Relaxed point defects in KHC5O4S2 (P21/c)

Each is one defect in a periodic cell, named by the atoms that it adds and removes. Nearby atoms may have rearranged, and its site needn't be the most stable one. Unless it was free, the lattice is the bulk crystal's, which may come from another functional.

N in place of one O atom (C60H12K12NO47S24, charge -1), loosely relaxed in r2SCAN:
156
Lattice="8.854 0 0.0565 0 12.0343 0 1.2824 0 22.6243" pbc="T T T"
C 4.296 3.701 0.649
C 4.299 11.714 0.635
C 4.309 7.702 0.665
S 2.664 11.33 1.148
S 2.661 3.318 1.157
S 2.672 7.322 1.171
S 5.538 3.259 1.806
S 5.547 7.264 1.827
S 5.543 11.274 1.793
C 3.132 2.525 2.629
C 3.141 6.536 2.648
C 3.139 10.547 2.626
C 4.458 2.501 2.932
C 4.466 10.523 2.928
O 0.829 2.3 2.99
O 0.838 6.318 3.011
C 4.466 6.511 2.955
O 0.836 10.314 2.988
C 1.967 2.001 3.382
C 1.975 6.017 3.404
C 1.976 10.022 3.382
C 5.151 1.948 4.131
C 5.161 9.972 4.128
C 5.158 5.965 4.158
K 8.209 0.249 4.256
O 6.354 2.27 4.286
K 8.21 4.266 4.269
O 6.363 6.284 4.309
K 8.23 8.283 4.325
O 6.366 10.288 4.276
O 2.157 1.226 4.413
O 2.163 5.244 4.437
O 2.168 9.255 4.418
H 3.221 1.144 4.669
H 3.225 5.165 4.696
H 3.232 9.177 4.676
O 4.513 1.184 4.933
O 4.523 9.216 4.937
O 4.517 5.209 4.965
O 0.587 11.152 6.427
O 0.582 3.155 6.45
O 0.59 7.183 6.509
H 1.883 3.111 6.715
H 1.883 11.114 6.707
H 1.884 7.144 6.779
O 2.942 3.193 6.964
O 2.943 7.229 7.035
O 2.941 11.208 6.963
O 7.597 0.215 7.101
O 7.602 4.255 7.147
K 5.764 2.227 7.222
O 7.601 8.271 7.186
C 8.806 3.93 7.305
K 5.747 6.265 7.258
K 5.744 10.25 7.255
C 8.8 11.927 7.274
C 8.805 7.958 7.361
C 3.136 3.976 7.991
C 3.121 12.004 7.982
C 3.129 8.015 8.062
O 4.258 0.284 8.366
C 0.632 0.464 8.409
O 4.277 4.27 8.378
C 0.651 4.497 8.437
O 4.27 8.309 8.453
C 0.635 8.535 8.496
C 1.956 0.503 8.724
C 1.978 4.519 8.737
C 1.965 8.557 8.798
S 8.402 1.237 9.572
S 8.43 5.286 9.602
S 8.392 9.316 9.653
S 2.416 1.327 10.182
S 2.453 5.34 10.192
S 2.421 9.381 10.256
C 0.778 1.72 10.667
C 0.822 5.743 10.693
C 0.781 9.786 10.752
C 9.338 2.348 11.885
C 9.392 6.362 11.918
C 9.355 10.404 11.982
S 7.703 2.743 12.363
S 7.758 6.759 12.406
S 7.728 10.811 12.497
S 1.713 2.835 12.974
S 1.773 6.835 13.011
S 1.74 10.834 13.083
C 8.144 3.527 13.846
C 8.218 7.536 13.891
C 8.205 11.653 13.955
O 5.836 3.814 14.129
O 5.9 11.749 14.115
C 9.468 3.569 14.153
C 9.54 7.571 14.201
O 5.912 7.734 14.219
C 9.527 11.667 14.256
C 6.965 4.053 14.576
C 7.039 8.026 14.647
C 6.981 0.153 14.666
C 1.307 4.141 15.284
K 4.507 9.886 15.345
C 1.444 0.178 15.365
K 4.409 1.738 15.381
O 2.53 3.888 15.406
C 1.372 8.113 15.356
K 4.426 5.82 15.456
O 2.584 7.816 15.499
O 2.602 11.701 15.517
O 7.143 4.79 15.642
N 7.016 0.972 15.674
O 7.206 8.741 15.721
H 7.984 1.17 15.939
H 8.193 4.864 15.909
H 8.259 8.851 15.972
O 0.961 1.072 16.107
O 9.503 4.86 16.17
O 9.565 8.823 16.24
O 5.547 2.857 17.844
O 5.61 6.77 17.791
O 5.6 10.715 17.778
H 6.905 6.817 18.044
H 6.89 10.779 18.018
H 6.839 2.865 18.059
O 7.916 2.795 18.31
K 1.867 3.666 18.252
O 7.97 6.743 18.297
O 7.959 10.713 18.282
K 1.885 11.734 18.282
K 1.917 7.727 18.395
O 3.739 1.709 18.488
O 3.768 5.7 18.469
O 3.749 9.712 18.53
C 4.939 2.047 18.618
C 4.974 6.016 18.601
C 4.965 10 18.62
C 8.138 1.994 19.308
C 8.171 5.97 19.326
C 8.168 9.97 19.327
O 9.283 1.69 19.679
O 9.31 5.67 19.713
O 9.309 9.693 19.728
C 5.665 1.464 19.79
C 5.684 5.473 19.799
C 5.685 9.46 19.813
C 6.991 1.444 20.074
C 7.01 5.452 20.094
C 7.012 9.446 20.099
S 4.601 0.69 20.923
S 4.612 4.724 20.938
S 4.617 8.723 20.962
S 7.484 0.643 21.539
S 7.49 4.672 21.573
S 7.499 8.68 21.584
C 5.857 0.262 22.07
C 5.86 4.289 22.089
C 5.872 8.288 22.104

N in place of one O atom (C60H12K12NO47S24, charge +1), loosely relaxed in r2SCAN:
156
Lattice="8.854 0 0.0565 0 12.0343 0 1.2824 0 22.6243" pbc="T T T"
C 4.291 3.678 0.64
C 4.288 7.69 0.612
C 4.28 11.693 0.594
S 2.678 3.177 1.068
S 2.655 7.281 1.079
S 2.654 11.265 1.054
S 5.511 11.24 1.74
S 5.519 3.297 1.796
S 5.527 7.247 1.76
C 3.151 2.438 2.559
C 3.122 6.545 2.584
C 3.107 10.531 2.56
N 0.811 2.391 2.798
C 4.47 2.445 2.886
O 0.817 6.34 2.915
C 4.443 6.525 2.9
O 0.802 10.25 2.865
C 4.429 10.517 2.879
C 1.911 1.98 3.251
C 1.942 6.059 3.349
C 1.932 10.001 3.303
C 5.169 1.895 4.09
C 5.138 5.989 4.113
C 5.127 9.971 4.083
K 8.216 0.269 4.169
K 8.211 4.271 4.22
O 6.345 6.3 4.248
O 6.335 10.278 4.216
O 2.053 1.101 4.295
O 6.355 2.292 4.252
K 8.2 8.279 4.261
O 2.119 5.353 4.426
O 2.121 9.262 4.362
H 3.032 1.019 4.556
H 3.175 9.197 4.631
H 3.17 5.246 4.675
O 4.564 1.087 4.853
O 4.487 5.255 4.926
O 4.481 9.226 4.894
O 0.548 11.222 6.444
O 0.564 3.205 6.457
O 0.57 7.225 6.473
H 1.86 3.17 6.71
H 1.871 7.184 6.735
H 1.844 11.184 6.703
O 2.922 3.248 6.971
O 2.931 7.261 6.994
O 2.907 11.255 6.966
K 5.693 2.271 7.088
K 5.709 10.311 7.133
O 7.565 0.279 7.16
O 7.571 4.272 7.187
K 5.728 6.274 7.182
O 7.581 8.306 7.189
C 8.778 3.959 7.318
C 8.785 7.985 7.331
C 8.767 11.989 7.298
C 3.105 -0.001 7.989
C 3.116 4.008 8.009
C 3.124 8.031 8.027
O 4.24 0.297 8.389
C 0.615 0.509 8.441
O 4.25 4.294 8.42
O 4.257 8.323 8.433
C 0.626 4.517 8.459
C 0.63 8.54 8.474
C 1.94 0.528 8.744
C 1.95 4.536 8.763
C 1.955 8.558 8.778
S 8.388 1.253 9.629
S 8.407 5.265 9.65
S 8.4 9.287 9.656
S 2.409 1.297 10.23
S 2.41 5.31 10.248
S 2.422 9.335 10.259
C 0.78 1.7 10.715
C 0.787 5.723 10.742
C 0.791 9.736 10.739
C 9.35 2.322 11.948
C 9.354 6.348 11.973
C 9.359 10.356 11.97
S 7.72 2.727 12.433
S 7.718 6.749 12.441
S 7.729 10.76 12.456
S 1.731 2.778 13.042
S 1.746 6.801 13.058
S 1.738 10.817 13.064
C 8.181 3.507 13.914
C 8.183 7.522 13.925
C 8.186 11.536 13.939
C 9.505 3.529 14.225
C 9.508 7.544 14.236
C 9.51 11.562 14.249
O 5.878 3.736 14.26
O 5.879 7.75 14.268
O 5.883 11.755 14.29
C 7.016 0.023 14.69
C 7.011 4.032 14.663
C 7.012 8.043 14.674
C 1.347 0.086 15.393
C 1.343 4.086 15.369
C 1.344 8.097 15.383
K 4.411 1.773 15.496
O 2.546 3.764 15.525
K 4.404 5.778 15.489
O 2.547 7.777 15.538
K 4.402 9.79 15.497
O 2.55 11.8 15.547
O 7.201 0.8 15.72
O 7.198 4.806 15.696
O 7.198 8.81 15.713
H 8.26 0.885 15.978
H 8.256 4.889 15.954
H 8.256 8.893 15.971
O 9.56 0.851 16.248
O 9.557 4.851 16.224
O 9.556 8.857 16.241
O 5.639 2.81 17.781
O 5.628 6.785 17.789
O 5.635 10.827 17.781
H 6.935 2.844 18.043
H 6.929 6.831 18.049
H 6.935 10.87 18.045
O 7.995 2.766 18.302
O 7.988 6.759 18.308
O 7.994 10.793 18.302
O 3.791 1.741 18.437
K 1.914 3.744 18.426
K 1.929 7.758 18.44
O 3.795 9.742 18.43
K 1.938 11.768 18.445
O 3.78 5.726 18.461
C 4.996 2.052 18.583
C 4.985 6.039 18.599
C 4.998 10.063 18.581
C 8.187 1.999 19.338
C 8.187 10.022 19.335
C 8.183 6.003 19.35
O 9.321 1.709 19.741
O 9.322 9.729 19.736
C 5.692 1.497 19.785
C 5.685 5.497 19.808
O 9.316 5.717 19.759
C 5.695 9.51 19.782
C 7.018 1.478 20.094
C 7.013 5.483 20.109
C 7.021 9.495 20.089
S 4.606 0.757 20.913
S 4.616 8.766 20.913
S 4.609 4.789 20.961
S 7.483 0.712 21.58
S 7.472 4.74 21.605
S 7.483 8.731 21.578
C 5.852 0.298 22.048
C 5.854 4.329 22.082
C 5.855 8.315 22.059

N in place of one O atom (C60H12K12NO47S24, atomic moments summing to 0.7 μB), loosely relaxed in r2SCAN:
156
Lattice="8.854 0 0.0565 0 12.0343 0 1.2824 0 22.6243" pbc="T T T"
C 4.327 3.683 0.617
C 4.291 7.692 0.597
C 4.296 11.689 0.587
S 2.701 3.221 1.076
S 2.655 7.286 1.083
S 2.658 11.284 1.067
S 5.557 3.244 1.789
S 5.518 7.251 1.771
S 5.522 11.231 1.755
C 3.152 2.446 2.564
C 3.106 6.523 2.577
C 3.105 10.505 2.553
N 0.829 2.307 2.941
C 4.472 2.441 2.888
O 0.799 6.302 2.913
C 4.428 6.509 2.897
O 0.796 10.288 2.892
C 4.427 10.481 2.872
C 1.997 1.926 3.317
C 1.932 6.018 3.33
C 1.929 9.991 3.298
C 5.157 1.885 4.095
C 5.109 5.98 4.116
C 5.109 9.936 4.083
K 8.153 0.185 4.221
K 8.197 8.262 4.229
O 6.316 10.245 4.238
O 2.139 1.075 4.324
O 6.348 2.253 4.271
K 8.15 4.317 4.267
O 6.308 6.317 4.28
O 2.109 9.225 4.339
O 2.11 5.279 4.39
H 3.152 0.996 4.587
H 3.167 9.15 4.612
H 3.163 5.191 4.65
O 4.535 1.083 4.864
O 4.468 5.225 4.922
O 4.457 9.195 4.894
O 0.565 3.201 6.453
O 0.563 7.217 6.465
O 0.554 11.217 6.453
H 1.85 3.164 6.718
H 1.856 7.176 6.734
H 1.841 11.18 6.717
O 2.918 3.239 6.977
O 2.918 7.255 6.993
O 2.908 11.261 6.974
K 5.7 2.258 7.143
K 5.693 10.291 7.148
O 7.567 0.266 7.153
O 7.576 4.274 7.166
K 5.713 6.287 7.192
O 7.576 8.305 7.166
C 8.781 3.96 7.317
C 8.779 7.984 7.322
C 8.77 11.983 7.311
C 3.099 0.004 8.002
C 3.109 4.01 8.011
C 3.106 8.03 8.024
O 4.236 0.304 8.395
O 4.246 4.301 8.411
O 4.242 8.325 8.424
C 0.609 0.509 8.451
C 0.621 4.519 8.457
C 0.617 8.541 8.464
C 1.934 0.533 8.753
C 1.946 4.543 8.761
C 1.942 8.564 8.771
S 8.376 1.27 9.624
S 8.395 5.285 9.633
S 8.39 9.306 9.639
S 2.412 1.328 10.224
S 2.414 5.344 10.232
S 2.409 9.363 10.242
C 0.773 1.715 10.712
C 0.78 5.737 10.731
C 0.775 9.755 10.739
C 9.348 2.316 11.947
C 9.352 6.34 11.965
C 9.348 10.354 11.975
S 7.72 2.713 12.46
S 7.716 6.732 12.461
S 7.714 10.744 12.474
S 1.727 2.772 13.05
S 1.74 6.792 13.061
S 1.737 10.807 13.069
C 8.186 3.516 13.929
C 8.188 7.529 13.932
C 8.187 11.543 13.944
C 9.511 3.541 14.231
C 9.513 7.553 14.237
C 9.512 11.57 14.247
O 5.887 3.745 14.292
O 5.888 7.759 14.289
O 5.887 11.766 14.307
C 7.024 0.037 14.698
C 7.024 4.047 14.683
C 7.025 8.058 14.684
C 1.354 0.096 15.386
C 1.352 4.102 15.37
C 1.354 8.111 15.378
K 4.421 1.78 15.52
O 2.556 3.78 15.522
K 4.417 5.791 15.515
O 2.558 7.791 15.529
K 4.413 9.802 15.516
O 2.557 11.81 15.538
O 7.215 0.819 15.723
O 7.215 4.828 15.709
O 7.215 8.834 15.714
H 8.277 0.902 15.978
H 8.278 4.91 15.964
H 8.276 8.915 15.971
O 9.572 0.864 16.243
O 9.572 4.87 16.228
O 9.572 8.876 16.237
O 5.662 2.835 17.787
O 5.666 6.822 17.786
O 5.662 10.845 17.782
H 6.958 6.864 18.05
H 6.954 2.871 18.055
H 6.956 10.884 18.052
O 8.016 2.79 18.314
O 8.021 6.786 18.307
O 8.017 10.804 18.311
O 3.818 1.749 18.425
K 1.951 3.758 18.44
O 3.819 5.746 18.44
O 3.817 9.76 18.422
K 1.957 7.77 18.453
K 1.957 11.784 18.457
C 5.022 2.066 18.582
C 5.025 6.063 18.589
C 5.022 10.079 18.579
C 8.207 2.012 19.343
C 8.214 6.015 19.34
C 8.206 10.028 19.342
O 9.344 1.718 19.741
O 9.351 5.719 19.739
O 9.343 9.733 19.741
C 5.717 1.5 19.776
C 5.723 5.506 19.786
C 5.714 9.515 19.776
C 7.041 1.476 20.087
C 7.048 5.489 20.091
C 7.038 9.495 20.086
S 4.633 0.721 20.882
S 4.65 4.744 20.912
S 4.628 8.742 20.885
S 7.508 0.666 21.553
S 7.519 4.702 21.565
S 7.503 8.693 21.557
C 5.87 0.267 22.041
C 5.865 8.296 22.046
C 5.891 4.299 22.069

B in place of one C atom (BC59H12K12O48S24, charge -1), loosely relaxed in r2SCAN:
156
Lattice="8.854 0 0.0565 0 12.0343 0 1.2824 0 22.6243" pbc="T T T"
C 4.301 7.714 0.648
C 4.297 11.716 0.643
C 4.296 3.704 0.652
S 2.662 3.318 1.158
S 2.666 7.334 1.158
S 2.664 11.331 1.155
S 5.539 3.261 1.807
S 5.54 7.275 1.809
S 5.54 11.275 1.799
C 3.134 2.525 2.63
C 3.136 6.541 2.63
C 3.14 10.548 2.632
C 4.46 2.502 2.933
C 4.462 6.517 2.934
C 4.466 10.524 2.934
O 0.832 2.297 2.989
O 0.835 6.318 2.996
O 0.838 10.313 2.993
C 1.97 2 3.383
C 1.973 6.017 3.386
C 1.977 10.022 3.388
C 5.153 1.949 4.133
C 5.158 5.964 4.133
C 5.162 9.972 4.134
K 8.213 0.251 4.263
O 6.357 2.27 4.285
K 8.214 4.266 4.27
O 6.362 6.284 4.286
K 8.228 8.28 4.312
O 6.367 10.287 4.279
O 2.16 1.226 4.414
O 2.163 5.24 4.416
O 2.17 9.253 4.422
H 3.224 1.146 4.672
H 3.226 5.16 4.673
H 3.233 9.176 4.681
O 4.516 1.188 4.936
O 4.519 5.202 4.936
O 4.524 9.215 4.943
O 0.598 3.151 6.449
O 0.595 11.153 6.434
O 0.595 7.161 6.484
H 1.896 3.108 6.722
H 1.892 11.114 6.715
H 1.89 7.12 6.751
O 2.954 3.192 6.976
O 2.951 7.202 7
O 2.949 11.206 6.97
O 7.609 0.217 7.11
O 7.612 4.242 7.142
K 5.767 2.222 7.234
K 5.76 6.247 7.234
O 7.613 8.255 7.168
C 8.816 3.922 7.304
C 8.817 7.939 7.339
K 5.763 10.245 7.261
C 8.811 11.928 7.283
C 3.142 3.975 8.003
C 3.142 7.991 8.026
C 3.131 11.999 7.992
O 4.269 0.278 8.374
C 0.64 0.465 8.42
O 4.282 4.274 8.392
C 0.655 4.49 8.439
O 4.285 8.287 8.407
C 0.654 8.511 8.471
C 1.965 0.497 8.734
C 1.98 4.515 8.746
C 1.984 8.533 8.772
S 8.406 1.235 9.584
S 8.43 5.278 9.599
S 8.425 9.292 9.638
S 2.425 1.31 10.197
S 2.451 5.337 10.202
S 2.462 9.346 10.231
C 0.787 1.711 10.677
C 0.816 5.738 10.696
C 0.824 9.749 10.733
C 9.346 2.338 11.895
C 9.382 6.357 11.921
C 9.402 10.368 11.964
S 7.712 2.739 12.376
S 7.746 6.757 12.402
S 7.775 10.794 12.463
S 1.716 2.812 12.995
S 1.76 6.826 13.017
S 1.782 10.817 13.062
C 8.158 3.532 13.854
C 8.202 7.535 13.89
C 8.221 11.628 13.921
O 5.85 3.807 14.149
C 9.481 3.563 14.168
C 9.524 7.565 14.203
O 5.895 7.723 14.22
C 9.539 11.641 14.225
O 5.749 11.819 14.19
C 6.98 4.056 14.587
C 7.021 8.022 14.644
B 6.907 0.171 14.655
C 1.318 4.125 15.306
K 4.438 9.887 15.314
C 1.38 0.169 15.361
K 4.413 1.754 15.401
O 2.534 3.847 15.439
C 1.352 8.106 15.361
K 4.413 5.813 15.46
O 2.561 7.799 15.509
O 2.562 11.783 15.562
O 7.063 1.063 15.717
O 7.159 4.793 15.653
O 7.186 8.743 15.716
H 8.208 4.87 15.918
H 8.016 1.168 15.956
H 8.235 8.854 15.966
O 9.654 1.01 16.168
O 9.518 4.858 16.183
O 9.547 8.824 16.24
O 5.555 2.837 17.839
O 5.611 6.769 17.792
O 5.592 10.753 17.771
H 6.904 6.82 18.045
H 6.877 10.805 18.013
H 6.848 2.858 18.064
O 7.922 2.792 18.318
K 1.871 3.692 18.291
O 7.97 6.749 18.3
O 7.95 10.74 18.275
K 1.873 11.752 18.279
K 1.919 7.737 18.389
O 3.735 1.721 18.506
O 3.767 5.706 18.477
O 3.743 9.735 18.51
C 4.939 2.046 18.627
C 4.974 6.019 18.606
C 4.958 10.027 18.604
C 8.141 1.998 19.325
C 8.172 5.982 19.332
C 8.16 9.989 19.314
O 9.284 1.701 19.703
O 9.311 5.686 19.725
O 9.301 9.708 19.714
C 5.666 1.47 19.801
C 5.685 5.478 19.804
C 5.679 9.481 19.796
C 6.992 1.451 20.087
C 7.012 5.461 20.098
C 7.005 9.464 20.085
S 4.603 0.698 20.933
S 4.612 4.729 20.942
S 4.608 8.741 20.943
S 7.482 0.651 21.553
S 7.488 4.682 21.579
S 7.489 8.694 21.568
C 5.856 0.267 22.08
C 5.859 4.295 22.093
C 5.861 8.302 22.087

B in place of one C atom (BC59H12K12O48S24, charge +1), loosely relaxed in r2SCAN:
156
Lattice="8.854 0 0.0565 0 12.0343 0 1.2824 0 22.6243" pbc="T T T"
C 4.276 3.731 0.633
C 4.286 7.731 0.629
C 4.253 11.675 0.683
S 2.635 3.346 1.128
S 2.651 7.327 1.11
S 2.672 11.26 1.158
S 5.522 3.295 1.793
S 5.524 7.275 1.783
S 5.464 11.233 1.795
C 3.11 2.547 2.6
C 3.112 6.566 2.605
C 3.096 10.532 2.66
C 4.436 2.526 2.906
C 4.436 6.541 2.916
O 0.809 2.294 2.953
O 0.809 6.346 2.962
O 0.793 10.316 3.022
C 4.427 10.517 2.962
C 1.948 2.01 3.352
C 1.942 6.041 3.358
C 1.923 10.019 3.426
C 5.135 1.964 4.103
C 5.129 5.977 4.116
C 5.139 9.979 4.17
K 8.211 0.29 4.317
O 6.339 2.279 4.251
K 8.201 4.284 4.25
O 6.333 6.293 4.267
K 8.184 8.267 4.299
O 6.339 10.306 4.298
O 2.142 1.228 4.379
O 2.13 5.261 4.385
O 2.13 9.262 4.46
H 3.202 1.157 4.64
H 3.189 5.176 4.643
H 3.193 9.182 4.711
O 4.501 1.191 4.898
O 4.488 5.213 4.911
O 4.497 9.224 4.97
O 0.574 3.157 6.455
O 0.577 7.152 6.471
O 0.583 11.171 6.474
H 1.877 3.124 6.725
H 1.882 7.123 6.738
H 1.888 11.142 6.744
O 2.934 3.209 6.981
O 2.939 7.217 6.989
O 2.945 11.234 6.995
O 7.596 0.232 7.161
K 5.732 2.239 7.199
O 7.587 4.247 7.153
K 5.727 6.238 7.214
O 7.592 8.247 7.16
C 8.79 3.924 7.309
C 8.794 7.924 7.321
K 5.75 10.256 7.274
C 8.798 11.943 7.323
C 3.12 3.982 8.015
C 3.124 7.992 8.022
C 3.128 12.013 8.026
O 4.26 0.282 8.426
O 4.253 4.277 8.42
O 4.258 8.291 8.423
C 0.633 0.474 8.462
C 0.627 4.485 8.452
C 0.63 8.492 8.459
C 1.957 0.503 8.771
C 1.951 4.51 8.76
C 1.955 8.52 8.767
S 8.398 1.23 9.632
S 8.4 5.244 9.63
S 8.401 9.252 9.633
S 2.418 1.294 10.246
S 2.409 5.3 10.236
S 2.414 9.313 10.24
C 0.782 1.692 10.724
C 0.78 5.708 10.724
C 0.782 9.716 10.725
C 9.348 2.31 11.953
C 9.35 6.33 11.953
C 9.349 10.336 11.956
S 7.715 2.709 12.436
S 7.718 6.734 12.434
S 7.715 10.736 12.434
S 1.732 2.773 13.043
S 1.739 6.788 13.04
S 1.737 10.791 13.044
C 8.179 3.509 13.906
C 8.184 7.519 13.911
C 8.179 11.52 13.911
C 9.503 3.538 14.214
O 5.878 3.745 14.247
C 9.509 7.543 14.218
C 9.504 11.544 14.219
O 5.882 7.75 14.254
O 5.876 11.746 14.254
C 7.012 4.044 14.649
C 7.009 0.011 14.657
C 7.015 8.045 14.659
C 1.344 4.115 15.348
C 1.341 0.07 15.362
K 4.392 1.776 15.419
C 1.349 8.101 15.361
O 2.547 3.793 15.501
K 4.421 5.785 15.511
O 2.552 7.779 15.513
K 4.414 9.788 15.507
O 2.543 11.78 15.516
O 7.195 0.788 15.688
O 7.199 4.827 15.675
O 7.203 8.816 15.694
H 8.254 0.874 15.944
H 8.258 4.917 15.929
H 8.261 8.9 15.95
O 9.556 0.838 16.214
O 9.562 4.892 16.193
O 9.564 8.866 16.216
O 5.651 2.896 17.693
O 5.649 6.847 17.792
O 5.65 10.827 17.784
H 6.945 2.926 17.959
H 6.949 6.875 18.057
H 6.951 10.865 18.05
O 8.005 2.831 18.208
O 3.819 1.768 18.28
O 8.007 6.791 18.316
O 8.009 10.788 18.311
K 1.955 3.782 18.382
O 3.798 5.784 18.447
K 1.922 7.78 18.43
K 1.956 11.793 18.415
C 5.009 2.107 18.465
O 3.801 9.766 18.454
C 5.005 6.09 18.593
C 5.008 10.077 18.592
C 8.201 2.051 19.231
C 8.192 6.016 19.348
C 8.197 10.032 19.355
O 9.337 1.745 19.614
C 5.694 1.556 19.684
O 9.326 5.714 19.748
C 5.697 5.526 19.793
C 5.704 9.527 19.797
O 9.33 9.749 19.769
C 7.027 1.535 19.999
C 7.021 5.497 20.102
C 7.027 9.508 20.108
S 4.589 0.834 20.809
S 4.604 4.788 20.922
S 4.614 8.767 20.914
S 7.506 0.794 21.495
S 7.483 4.727 21.592
S 7.495 8.724 21.59
B 5.843 0.36 22
C 5.844 4.333 22.075
C 5.856 8.339 22.073

B in place of one C atom (BC59H12K12O48S24, atomic moments summing to 0.6 μB), loosely relaxed in r2SCAN:
156
Lattice="8.854 0 0.0565 0 12.0343 0 1.2824 0 22.6243" pbc="T T T"
C 4.294 3.692 0.649
C 4.303 7.702 0.643
C 4.293 11.712 0.628
S 2.668 7.313 1.145
S 2.66 11.322 1.135
S 2.659 3.302 1.151
S 5.54 3.241 1.799
S 5.547 7.253 1.796
S 5.535 11.259 1.782
C 3.131 2.51 2.623
C 3.137 6.526 2.621
C 3.132 10.535 2.611
C 4.458 2.485 2.924
C 4.464 6.501 2.922
C 4.459 10.507 2.912
O 0.83 2.288 2.986
O 0.834 6.31 2.986
O 0.831 10.311 2.976
C 1.967 1.988 3.379
C 1.971 6.009 3.379
C 1.969 10.015 3.37
C 5.151 1.929 4.122
C 5.155 5.949 4.123
C 5.153 9.952 4.109
K 8.205 0.24 4.219
K 8.21 4.25 4.225
K 8.215 8.268 4.232
O 6.353 2.253 4.281
O 6.358 6.271 4.283
O 6.356 10.272 4.269
O 2.156 1.216 4.414
O 2.159 5.24 4.416
O 2.157 9.247 4.408
H 3.218 1.128 4.662
H 3.22 5.151 4.665
H 3.219 9.157 4.655
O 4.515 1.162 4.923
O 4.517 5.187 4.927
O 4.515 9.187 4.912
O 0.592 11.177 6.445
O 0.592 3.169 6.451
O 0.59 7.206 6.473
H 1.891 3.128 6.719
H 1.889 7.161 6.74
H 1.889 11.145 6.716
O 2.95 3.208 6.976
O 2.95 7.238 6.997
O 2.948 11.229 6.979
O 7.603 0.233 7.133
O 7.611 4.27 7.146
K 5.759 2.253 7.172
K 5.754 6.261 7.176
O 7.605 8.293 7.185
K 5.732 10.284 7.154
C 8.813 3.945 7.301
C 8.807 7.971 7.327
C 8.807 11.951 7.291
C 3.143 3.994 7.999
C 3.147 8.015 8.024
C 3.134 12.022 7.999
O 4.269 0.29 8.393
C 0.642 0.487 8.431
O 4.28 4.293 8.391
C 0.656 4.512 8.437
O 4.282 8.31 8.422
C 0.653 8.532 8.469
C 1.966 0.517 8.745
C 1.98 4.533 8.746
C 1.98 8.548 8.774
S 8.405 1.248 9.597
S 8.426 5.282 9.606
S 8.433 9.279 9.656
S 2.425 1.313 10.219
S 2.451 5.33 10.218
S 2.447 9.317 10.256
C 0.786 1.718 10.69
C 0.814 5.739 10.698
C 0.826 9.733 10.72
C 9.346 2.354 11.909
C 9.382 6.36 11.925
C 9.397 10.384 11.96
S 7.712 2.765 12.371
S 7.745 6.761 12.403
S 7.793 10.821 12.451
S 1.721 2.828 12.999
S 1.758 6.821 13.028
S 1.768 10.821 13.034
C 8.157 3.528 13.866
C 8.2 7.524 13.9
C 8.216 11.615 13.917
C 9.479 3.556 14.182
O 5.851 3.801 14.164
C 9.521 7.554 14.215
O 5.896 7.728 14.225
C 9.542 11.611 14.209
O 5.738 11.759 14.162
B 6.88 0.132 14.644
C 6.979 4.052 14.603
C 7.021 8.014 14.659
C 1.318 4.115 15.324
C 1.387 0.136 15.356
K 4.409 1.74 15.443
C 1.357 8.095 15.371
K 4.468 9.863 15.426
O 2.532 3.829 15.452
K 4.412 5.792 15.517
O 2.569 7.8 15.5
O 2.563 11.734 15.531
O 7.046 1.026 15.693
O 7.159 4.795 15.663
O 7.19 8.731 15.731
H 7.992 1.133 15.945
H 8.208 4.867 15.933
H 8.24 8.834 15.987
O 9.655 0.973 16.151
O 9.522 4.85 16.198
O 9.554 8.814 16.25
O 5.561 2.834 17.821
O 5.612 6.786 17.799
O 5.602 10.786 17.789
H 6.889 10.828 18.031
H 6.854 2.853 18.053
H 6.908 6.829 18.056
O 7.927 2.779 18.301
O 7.972 6.752 18.306
O 7.96 10.75 18.283
K 1.882 11.755 18.338
K 1.879 3.7 18.363
K 1.923 7.736 18.444
O 3.739 1.72 18.478
O 3.77 5.714 18.468
O 3.757 9.738 18.491
C 4.941 2.047 18.612
C 4.975 6.03 18.609
C 4.967 10.042 18.609
C 8.139 1.992 19.315
C 8.168 5.984 19.341
C 8.164 9.995 19.322
O 9.282 1.693 19.695
O 9.307 5.69 19.734
O 9.304 9.71 19.719
C 5.659 1.476 19.794
C 5.679 5.483 19.808
C 5.679 9.491 19.802
C 6.986 1.455 20.081
C 7.006 5.463 20.103
C 7.007 9.471 20.092
S 4.59 0.714 20.928
S 4.605 4.732 20.942
S 4.609 8.745 20.943
S 7.477 0.665 21.552
S 7.484 4.683 21.582
S 7.491 8.696 21.573
C 5.849 0.275 22.066
C 5.854 4.291 22.091
C 5.862 8.301 22.084
